Relaxed structures: P63/mmc NiSb(10-11) on P-3m1 Sb2Te(0001)

4 cells of NiSb(10-11) on 6 of Sb2Te(0001), with [01-1-1] along [11-20]; the film is strained by +2.1% and −1.2% in the plane and −0.1% along its normal. The learned potential PET-MAD placed the film on the substrate, for up to three pairs of terminations. DFT then relaxed up to 6 Å on each side of the interface, with the rest of the substrate held and the rest of the film rigid, and the same atoms of each slab alone.

The interface (40 Ni, 76 Sb and 18 Te atoms), relaxed in r2SCAN+rVV10:
134
Lattice="-8.6315 0 0 2.1579 -11.2126 0 0 0 43.2" pbc="T T F"
Te -6.473 -8.72 6.869
Te -2.158 -8.72 6.869
Te -4.315 -4.982 6.869
Te 0 -4.982 6.869
Te -6.473 -1.245 6.869
Te -2.158 -1.245 6.869
Sb -4.311 -9.962 8.548
Sb 0.005 -9.962 8.548
Sb -6.469 -6.225 8.548
Sb -2.153 -6.225 8.548
Sb -4.311 -2.487 8.548
Sb 0.005 -2.487 8.548
Te -6.473 -11.211 10.511
Te -2.157 -11.211 10.511
Te -4.315 -7.473 10.511
Te 0.001 -7.473 10.511
Te -6.473 -3.736 10.511
Te -2.157 -3.736 10.511
Sb -6.474 -8.721 12.43
Sb -2.158 -8.721 12.43
Sb -4.316 -4.983 12.43
Sb 0 -4.983 12.43
Sb -6.474 -1.246 12.43
Sb -2.158 -1.246 12.43
Te -4.316 -9.967 14.121
Te 0 -9.967 14.121
Te -6.474 -6.229 14.121
Te -2.158 -6.229 14.121
Te -4.316 -2.492 14.121
Te 0 -2.492 14.121
Sb -4.316 -7.475 16.672
Sb 0 -7.475 16.672
Sb -6.474 -3.737 16.672
Sb -2.158 -3.737 16.672
Sb -4.316 0 16.672
Sb 0 0 16.672
Sb -6.5 -8.706 18.213
Sb -2.13 -8.742 18.216
Sb -4.295 -4.99 18.197
Sb -0.021 -4.976 18.225
Sb -2.167 -1.27 18.202
Sb -6.466 -1.243 18.231
Sb 0.063 -10.083 20.262
Sb -6.487 -6.15 20.325
Sb -0.091 -2.423 20.382
Sb -4.313 -9.796 20.459
Sb -2.195 -6.476 20.913
Sb -2.196 -3.841 21.764
Sb 0.433 -7.775 21.934
Sb -5.08 -2.195 21.956
Sb -6.335 -11.134 22.067
Sb -2.164 -10.586 22.203
Sb -4.733 -7.478 22.186
Sb -7.488 -4.241 22.279
Ni -0.829 -5.858 23.135
Ni -6.663 -8.876 23.611
Ni -6.192 -0.535 23.628
Ni -3.487 -3.154 23.692
Sb -2.345 -7.496 24.579
Sb -5.139 -4.779 24.622
Sb 0.258 -10.418 24.663
Ni -2.317 -10.071 24.747
Sb -7.924 -1.978 24.683
Ni -4.958 -7.327 24.756
Ni 0.863 -4.553 24.824
Ni -1.819 -1.711 24.992
Sb -4.919 -9.901 25.125
Sb 1.009 -7.073 25.116
Sb -1.726 -4.297 25.073
Sb -4.41 -1.451 25.181
Ni -0.744 -8.653 26.26
Ni -3.456 -5.907 26.301
Ni -6.178 -3.078 26.284
Ni -0.225 -0.264 26.352
Sb -2.479 -10.217 27.427
Sb -5.199 -7.448 27.416
Sb 0.741 -4.644 27.451
Sb -1.962 -1.844 27.501
Ni -5.084 -10.008 27.685
Ni 0.854 -7.208 27.703
Ni -1.866 -4.416 27.689
Ni -4.572 -1.592 27.724
Sb 0.916 -9.768 27.92
Sb -1.758 -6.983 27.913
Sb -4.474 -4.177 27.898
Sb -7.165 -1.375 27.926
Ni -3.502 -8.542 29.101
Ni -6.199 -5.738 29.101
Ni -0.265 -2.935 29.101
Ni -2.962 -0.132 29.101
Sb -5.236 -10.122 30.271
Sb 0.698 -7.319 30.271
Sb -2 -4.516 30.271
Sb -4.697 -1.713 30.271
Ni 0.786 -9.886 30.511
Ni -1.911 -7.083 30.511
Ni -4.609 -4.28 30.511
Ni -7.306 -1.477 30.511
Sb -1.823 -9.651 30.752
Sb -4.521 -6.848 30.752
Sb -7.218 -4.045 30.752
Sb -1.284 -1.241 30.752
Ni -6.254 -8.422 31.891
Ni -0.319 -5.619 31.891
Ni -3.017 -2.816 31.891
Ni -5.714 -0.013 31.891
Sb 0.651 -9.986 33.124
Sb -2.047 -7.183 33.124
Sb -4.744 -4.38 33.124
Sb -7.441 -1.577 33.124
Ni -1.974 -9.763 33.333
Ni -4.671 -6.96 33.333
Ni -7.369 -4.157 33.333
Ni -1.434 -1.354 33.333
Sb -4.564 -9.517 33.51
Sb -7.262 -6.713 33.51
Sb -1.328 -3.91 33.51
Sb -4.025 -1.107 33.51
Ni -6.313 -11.103 34.735
Ni -0.379 -8.3 34.735
Ni -3.077 -5.496 34.735
Ni -5.774 -2.693 34.735
Sb -2.17 -9.859 35.947
Ni -4.688 -9.571 35.94
Sb -4.867 -7.055 35.947
Ni 1.246 -6.768 35.94
Sb -7.564 -4.252 35.947
Ni -1.451 -3.964 35.94
Sb -1.63 -1.449 35.947
Ni -4.149 -1.161 35.94
Sb 1.41 -9.303 36.409
Sb -1.287 -6.5 36.409
Sb -3.984 -3.697 36.409
Sb -6.682 -0.894 36.409

The strained slab of P63/mmc NiSb(10-11) alone (40 Ni and 40 Sb atoms), relaxed in r2SCAN+rVV10:
80
Lattice="-8.6315 0 0 2.1579 -11.2126 0 0 0 25.6" pbc="T T F"
Ni -6.748 -8.924 6.501
Ni -0.814 -6.121 6.501
Ni -3.512 -3.318 6.501
Ni -6.209 -0.515 6.501
Sb 0.114 -10.459 7.175
Sb -2.583 -7.655 7.176
Sb -5.281 -4.852 7.175
Sb -7.978 -2.049 7.175
Ni -2.395 -10.154 7.668
Ni -5.093 -7.351 7.668
Ni 0.842 -4.548 7.668
Ni -1.856 -1.744 7.668
Sb -4.957 -9.902 7.777
Sb 0.976 -7.099 7.777
Sb -1.721 -4.296 7.777
Sb -4.418 -1.492 7.777
Ni -0.802 -8.684 8.939
Ni -3.499 -5.881 8.938
Ni -6.197 -3.077 8.938
Ni -0.262 -0.274 8.938
Sb -2.516 -10.227 10.17
Sb -5.213 -7.424 10.17
Sb 0.721 -4.621 10.17
Sb -1.976 -1.818 10.17
Ni -5.134 -10.004 10.355
Ni 0.801 -7.201 10.355
Ni -1.897 -4.398 10.355
Ni -4.594 -1.595 10.355
Sb 0.89 -9.779 10.551
Sb -1.807 -6.976 10.551
Sb -4.505 -4.173 10.551
Sb -7.202 -1.37 10.551
Ni -3.531 -8.534 11.769
Ni -6.228 -5.731 11.769
Ni -0.294 -2.928 11.769
Ni -2.991 -0.124 11.769
Sb -5.265 -10.114 12.939
Sb 0.669 -7.311 12.939
Sb -2.028 -4.508 12.939
Sb -4.726 -1.705 12.939
Ni 0.757 -9.879 13.179
Ni -1.94 -7.076 13.179
Ni -4.637 -4.272 13.179
Ni -7.335 -1.469 13.179
Sb -1.852 -9.643 13.42
Sb -4.549 -6.84 13.42
Sb -7.246 -4.037 13.42
Sb -1.312 -1.234 13.42
Ni -6.282 -8.415 14.559
Ni -0.348 -5.611 14.559
Ni -3.045 -2.808 14.559
Ni -5.743 -0.005 14.559
Sb 0.622 -9.979 15.792
Sb -2.075 -7.175 15.792
Sb -4.773 -4.372 15.792
Sb -7.47 -1.569 15.792
Ni -2.002 -9.756 16.001
Ni -4.7 -6.953 16.001
Ni -7.397 -4.149 16.001
Ni -1.463 -1.346 16.001
Sb -4.593 -9.509 16.178
Sb -7.29 -6.706 16.178
Sb -1.356 -3.902 16.178
Sb -4.053 -1.099 16.178
Ni -6.342 -11.095 17.403
Ni -0.408 -8.292 17.403
Ni -3.105 -5.489 17.403
Ni -5.803 -2.686 17.403
Sb -2.198 -9.851 18.614
Ni -4.717 -9.563 18.608
Sb -4.896 -7.048 18.614
Ni 1.218 -6.76 18.608
Sb -7.593 -4.245 18.614
Ni -1.48 -3.957 18.608
Sb -1.659 -1.441 18.614
Ni -4.177 -1.154 18.608
Sb 1.382 -9.296 19.076
Sb -1.316 -6.493 19.076
Sb -4.013 -3.689 19.076
Sb -6.71 -0.886 19.076

The interface (40 Ni, 76 Sb and 18 Te atoms), relaxed in r2SCAN+rVV10:
134
Lattice="-8.6315 0 0 2.1579 -11.2126 0 0 0 43.2" pbc="T T F"
Sb -6.469 -11.21 6.683
Sb -2.154 -11.21 6.683
Sb -4.311 -7.472 6.683
Sb 0.004 -7.472 6.683
Sb -6.469 -3.735 6.683
Sb -2.154 -3.735 6.683
Sb -6.468 -8.713 8.199
Sb -2.152 -8.713 8.199
Sb -4.31 -4.976 8.199
Sb 0.005 -4.976 8.199
Sb -6.468 -1.238 8.199
Sb -2.152 -1.238 8.199
Sb -4.319 -9.97 10.501
Sb -0.004 -9.97 10.501
Sb -6.477 -6.232 10.501
Sb -2.162 -6.232 10.501
Sb -4.319 -2.494 10.501
Sb -0.004 -2.494 10.501
Sb -4.316 -7.475 12.014
Sb 0 -7.475 12.014
Sb -6.474 -3.737 12.014
Sb -2.158 -3.737 12.014
Sb -4.316 0 12.014
Sb 0 0 12.014
Te -6.474 -8.721 14.565
Te -2.158 -8.721 14.565
Te -4.316 -4.983 14.565
Te 0 -4.983 14.565
Te -6.474 -1.246 14.565
Te -2.158 -1.246 14.565
Sb -4.316 -9.967 16.256
Sb 0 -9.967 16.256
Sb -6.474 -6.229 16.256
Sb -2.158 -6.229 16.256
Sb -4.316 -2.492 16.256
Sb 0 -2.492 16.256
Te -6.457 -3.746 18.121
Te 2.138 -11.146 18.167
Te -4.262 -7.491 18.167
Te -0.002 -7.452 18.216
Te -2.176 -3.776 18.276
Te -4.326 -0.073 18.274
Sb -1.975 -8.866 20.046
Sb -4.279 -5.071 20.043
Sb -6.408 -8.694 20.129
Sb -6.666 -1.324 20.183
Sb 0.048 -5.032 20.3
Sb -2.066 -1.305 20.303
Te -4.342 -10.049 21.745
Te -4.412 -2.455 21.666
Te -2.148 -6.259 21.797
Te 0.138 -9.837 21.918
Te -6.57 -6.293 22.15
Te -0.459 -2.901 22.352
Ni 0.532 -7.623 23.721
Ni -2.084 -4.617 23.704
Ni -5.392 -10.307 23.925
Ni -4.854 -1.911 23.965
Sb -1.274 -9.031 24.825
Sb -3.874 -6.188 24.789
Sb -6.607 -3.421 24.785
Sb -0.71 -0.576 24.776
Ni -6.495 -5.969 24.979
Ni -0.521 -3.178 25.05
Ni -3.805 -8.721 25.159
Sb -0.452 -5.799 25.219
Ni -3.231 -0.364 25.169
Sb -6.389 -8.537 25.295
Sb -3.093 -2.942 25.304
Sb -5.803 -0.101 25.321
Ni -4.91 -4.507 26.449
Ni -7.625 -1.686 26.445
Ni 0.468 -10.073 26.489
Ni -2.21 -7.287 26.494
Sb -6.633 -6.061 27.593
Sb -0.693 -3.262 27.621
Sb -3.935 -8.863 27.664
Sb -3.394 -0.454 27.674
Ni -0.588 -5.818 27.835
Ni -6.541 -8.627 27.87
Ni -3.293 -3.023 27.872
Ni -6.004 -0.227 27.879
Sb -6.46 -11.202 28.074
Sb -0.521 -8.383 28.096
Sb -3.212 -5.586 28.081
Sb -5.918 -2.8 28.061
Ni -2.239 -9.961 29.276
Ni -4.936 -7.158 29.276
Ni -7.633 -4.355 29.276
Ni -1.699 -1.551 29.276
Sb -6.67 -8.738 30.445
Sb -0.736 -5.935 30.445
Sb -3.434 -3.132 30.445
Sb -6.131 -0.329 30.445
Ni -0.648 -8.502 30.685
Ni -3.345 -5.699 30.685
Ni -6.043 -2.896 30.685
Ni -0.108 -0.093 30.685
Sb -0.56 -11.07 30.926
Sb -3.257 -8.267 30.926
Sb -5.955 -5.464 30.926
Sb -0.02 -2.661 30.926
Ni -4.99 -9.841 32.065
Ni 0.944 -7.038 32.065
Ni -1.754 -4.235 32.065
Ni -4.451 -1.432 32.065
Sb -0.783 -8.602 33.298
Sb -3.481 -5.799 33.298
Sb -6.178 -2.996 33.298
Sb -0.244 -0.193 33.298
Ni -0.711 -11.183 33.507
Ni -3.408 -8.38 33.507
Ni -6.105 -5.576 33.507
Ni -0.171 -2.773 33.507
Sb -3.301 -10.936 33.684
Sb -5.998 -8.133 33.684
Sb -0.064 -5.329 33.684
Sb -2.762 -2.526 33.684
Ni 0.884 -9.719 34.91
Ni -1.813 -6.916 34.91
Ni -4.511 -4.112 34.91
Ni -7.208 -1.309 34.91
Ni -3.425 -10.99 36.115
Sb -3.604 -8.475 36.121
Ni -6.122 -8.187 36.115
Sb -6.301 -5.671 36.121
Ni -0.188 -5.384 36.115
Sb -0.367 -2.868 36.121
Ni -2.885 -2.58 36.115
Sb -3.064 -0.065 36.121
Sb -5.958 -10.723 36.583
Sb -0.024 -7.92 36.583
Sb -2.721 -5.116 36.583
Sb -5.419 -2.313 36.583

The interface (40 Ni, 76 Sb and 18 Te atoms), relaxed in r2SCAN+rVV10:
134
Lattice="-8.6315 0 0 2.1579 -11.2126 0 0 0 43.2" pbc="T T F"
Te -6.473 -8.72 6.628
Te -2.158 -8.72 6.628
Te -4.315 -4.982 6.628
Te 0 -4.982 6.628
Te -6.473 -1.245 6.628
Te -2.158 -1.245 6.628
Sb -4.311 -9.962 8.306
Sb 0.005 -9.962 8.306
Sb -6.469 -6.225 8.306
Sb -2.153 -6.225 8.306
Sb -4.311 -2.487 8.306
Sb 0.005 -2.487 8.306
Te -6.473 -11.211 10.27
Te -2.157 -11.211 10.27
Te -4.315 -7.473 10.27
Te 0.001 -7.473 10.27
Te -6.473 -3.736 10.27
Te -2.157 -3.736 10.27
Sb -6.474 -8.721 12.189
Sb -2.158 -8.721 12.189
Sb -4.316 -4.983 12.189
Sb 0 -4.983 12.189
Sb -6.474 -1.246 12.189
Sb -2.158 -1.246 12.189
Te -4.316 -9.967 13.879
Te 0 -9.967 13.879
Te -6.474 -6.229 13.879
Te -2.158 -6.229 13.879
Te -4.316 -2.492 13.879
Te 0 -2.492 13.879
Sb -4.316 -7.475 16.43
Sb 0 -7.475 16.43
Sb -6.474 -3.737 16.43
Sb -2.158 -3.737 16.43
Sb -4.316 0 16.43
Sb 0 0 16.43
Sb -4.314 -4.993 17.941
Sb -6.476 -1.254 17.947
Sb -6.479 -8.732 17.962
Sb -2.158 -8.729 17.966
Sb -0.004 -4.986 17.961
Sb -2.161 -1.239 17.977
Sb -4.281 -2.535 20.115
Sb -4.395 -10.068 20.191
Sb -6.441 -6.266 20.171
Sb -2.064 -6.197 20.21
Sb -0.006 -2.483 20.204
Sb -0.096 -9.943 20.378
Sb -4.24 -7.544 21.641
Sb -6.44 -3.768 21.668
Sb -2.164 -3.727 21.727
Sb -4.441 -0.165 21.76
Sb -0.081 -0.042 21.822
Sb 0.055 -7.345 21.86
Sb -2.227 -1.121 24.118
Sb -2.854 -9.431 24.172
Sb 0.369 -4.069 24.158
Sb -5.596 -6.824 24.256
Ni 0.437 -6.628 24.347
Ni -2.22 -3.721 24.3
Ni -4.803 -0.873 24.321
Ni -5.387 -9.373 24.589
Sb -2.105 -6.251 24.633
Sb -4.756 -3.42 24.57
Sb -7.325 -0.667 24.607
Sb 0.739 -9.147 24.662
Ni -0.516 -2.199 25.712
Ni -1.096 -10.587 25.757
Ni -6.5 -4.98 25.787
Ni -3.821 -7.763 25.871
Sb 0.394 -6.612 26.907
Sb -2.292 -3.785 26.877
Sb -4.976 -0.977 26.894
Sb -5.523 -9.398 27.041
Ni 0.524 -9.167 27.233
Ni -2.183 -6.329 27.212
Ni -4.871 -3.514 27.188
Ni -7.559 -0.744 27.213
Sb -2.1 -8.917 27.42
Sb -4.823 -6.072 27.443
Sb -7.508 -3.306 27.413
Sb -1.552 -0.525 27.389
Ni -3.805 -10.507 28.623
Ni -6.539 -7.674 28.636
Ni -0.592 -4.872 28.596
Ni -3.272 -2.071 28.585
Sb 0.369 -9.259 29.775
Sb -2.329 -6.456 29.775
Sb -5.026 -3.653 29.775
Sb -7.723 -0.85 29.775
Ni -2.24 -9.024 30.015
Ni -4.938 -6.221 30.015
Ni -7.635 -3.417 30.015
Ni -1.701 -0.614 30.015
Sb -4.85 -8.788 30.256
Sb 1.085 -5.985 30.256
Sb -1.613 -3.182 30.256
Sb -4.31 -0.379 30.256
Ni -6.584 -10.368 31.426
Ni -0.65 -7.565 31.426
Ni -3.348 -4.762 31.426
Ni -6.045 -1.959 31.426
Sb -2.376 -9.124 32.616
Sb -5.073 -6.32 32.616
Sb -7.77 -3.517 32.616
Sb -1.836 -0.714 32.616
Ni -4.983 -8.89 32.827
Ni 0.951 -6.087 32.827
Ni -1.746 -3.284 32.827
Ni -4.444 -0.48 32.827
Sb 1.029 -8.666 33.02
Sb -1.668 -5.862 33.02
Sb -4.365 -3.059 33.02
Sb -7.063 -0.256 33.02
Ni -0.696 -10.226 34.24
Ni -3.394 -7.423 34.24
Ni -6.091 -4.62 34.24
Ni -0.157 -1.817 34.24
Sb -5.18 -9.015 35.397
Sb 0.754 -6.212 35.397
Sb -1.943 -3.409 35.397
Sb -4.641 -0.605 35.397
Ni 0.889 -8.757 35.526
Ni -1.808 -5.954 35.526
Ni -4.506 -3.151 35.526
Ni -7.203 -0.348 35.526
Sb -1.611 -8.442 35.992
Sb -4.308 -5.639 35.992
Sb -7.005 -2.836 35.992
Sb -1.071 -0.033 35.992
Ni -3.363 -9.973 36.671
Ni -6.06 -7.17 36.671
Ni -0.126 -4.367 36.671
Ni -2.824 -1.563 36.671

The strained slab of P63/mmc NiSb(10-11) alone (40 Ni and 40 Sb atoms), relaxed in r2SCAN+rVV10:
80
Lattice="-8.6315 0 0 2.1579 -11.2126 0 0 0 25.6" pbc="T T F"
Sb -2.961 -9.659 6.522
Sb -5.658 -6.855 6.522
Sb 0.277 -4.052 6.523
Sb -2.421 -1.249 6.522
Ni -5.476 -9.386 6.997
Sb 0.633 -9.101 6.963
Ni 0.458 -6.583 6.997
Sb -2.064 -6.298 6.963
Ni -2.239 -3.78 6.997
Sb -4.761 -3.494 6.963
Ni -4.937 -0.976 6.997
Sb -7.459 -0.691 6.963
Ni -1.122 -10.63 8.156
Ni -3.819 -7.827 8.156
Ni -6.517 -5.023 8.156
Ni -0.583 -2.22 8.157
Sb -5.549 -9.405 9.42
Sb 0.386 -6.602 9.42
Sb -2.312 -3.799 9.42
Sb -5.009 -0.995 9.42
Ni 0.485 -9.161 9.596
Ni -2.212 -6.358 9.596
Ni -4.91 -3.555 9.596
Ni -7.607 -0.752 9.595
Sb -2.136 -8.937 9.778
Sb -4.834 -6.134 9.778
Sb -7.531 -3.331 9.778
Sb -1.597 -0.528 9.778
Ni -3.842 -10.491 11.047
Ni -6.54 -7.687 11.047
Ni -0.605 -4.884 11.047
Ni -3.303 -2.081 11.047
Sb 0.356 -9.27 12.182
Sb -2.341 -6.467 12.182
Sb -5.039 -3.663 12.182
Sb -7.736 -0.86 12.182
Ni -2.253 -9.034 12.422
Ni -4.95 -6.231 12.422
Ni -7.648 -3.428 12.422
Ni -1.714 -0.624 12.422
Sb -4.862 -8.798 12.663
Sb 1.072 -5.995 12.663
Sb -1.625 -3.192 12.663
Sb -4.323 -0.389 12.663
Ni -6.597 -10.379 13.833
Ni -0.663 -7.576 13.833
Ni -3.36 -4.772 13.833
Ni -6.058 -1.969 13.833
Sb -2.389 -9.134 15.023
Sb -5.086 -6.331 15.023
Sb -7.783 -3.528 15.023
Sb -1.849 -0.724 15.023
Ni -4.996 -8.9 15.234
Ni 0.938 -6.097 15.234
Ni -1.759 -3.294 15.234
Ni -4.457 -0.491 15.234
Sb 1.016 -8.676 15.427
Sb -1.681 -5.873 15.427
Sb -4.378 -3.07 15.427
Sb -7.076 -0.266 15.427
Ni -0.709 -10.236 16.647
Ni -3.407 -7.433 16.647
Ni -6.104 -4.63 16.647
Ni -0.17 -1.827 16.647
Sb -5.193 -9.025 17.804
Sb 0.741 -6.222 17.804
Sb -1.956 -3.419 17.804
Sb -4.653 -0.616 17.804
Ni 0.876 -8.767 17.934
Ni -1.821 -5.964 17.934
Ni -4.518 -3.161 17.934
Ni -7.216 -0.358 17.934
Sb -1.623 -8.452 18.399
Sb -4.321 -5.649 18.399
Sb -7.018 -2.846 18.399
Sb -1.084 -0.043 18.399
Ni -3.376 -9.983 19.078
Ni -6.073 -7.18 19.078
Ni -0.139 -4.377 19.078
Ni -2.836 -1.574 19.078
